Relaxed surfaces of GaAlN2 (Pmc21)

Miller indices refer to the conventional cell with roughly a = 3.2 Å, b = 5.5 Å, c = 5.1 Å. A slab's termination, or an adsorbate's site, needn't be the most stable one. Unless it was free, the lattice is the bulk crystal's, which may come from another functional.

A (130) slab (14 Al, 14 Ga and 28 N atoms), relaxed in r2SCAN:
56
Lattice="5.0926 0 0 0 10.8897 0 0 0 23.4296" pbc="T T F"
N 0.686 0.441 6.969
N 3.176 2.241 6.995
N 0.63 5.908 7.049
N 3.235 7.753 7.031
Al 2.446 0.614 7.197
Ga 4.99 2.098 7.186
Ga 2.445 6.09 7.204
Al 4.996 7.543 7.208
Ga 2.561 3.197 8.533
Al 0.021 4.974 8.529
N 0.667 8.609 8.52
Al 2.561 8.635 8.516
Ga 0.009 10.424 8.514
N 3.146 10.418 8.531
N 0.607 3.19 8.602
N 3.22 5.012 8.596
N 0.658 5.866 10.108
Al 2.555 5.898 10.15
Ga 0.003 7.701 10.144
N 3.131 7.704 10.101
N 0.589 0.462 10.17
Ga 2.551 0.468 10.164
Al 0.01 2.265 10.163
N 3.208 2.299 10.179
N 0.665 3.155 11.687
Al 2.558 3.172 11.715
Ga 0.009 4.984 11.711
N 3.139 4.973 11.688
N 0.593 8.632 11.742
Ga 2.555 8.621 11.718
Al 0.012 10.433 11.715
N 3.211 10.45 11.743
N 0.662 0.417 13.251
Al 2.556 0.451 13.267
Ga 0.005 2.248 13.266
N 3.136 2.253 13.26
N 0.585 5.902 13.328
Ga 2.549 5.905 13.286
Al 0.008 7.708 13.28
N 3.204 7.74 13.322
N 0.674 8.593 14.834
N 3.153 10.415 14.827
N 0.6 3.187 14.899
Ga 2.555 3.181 14.916
Al 0.015 4.971 14.914
N 3.213 4.997 14.909
Al 2.567 8.631 14.9
Ga 0.015 10.409 14.896
Ga 2.444 0.617 16.244
Al 4.992 2.102 16.232
Al 2.45 6.063 16.221
Ga 4.992 7.516 16.225
N 0.63 0.475 16.435
N 0.689 5.852 16.399
N 3.176 7.697 16.381
N 3.232 2.275 16.461
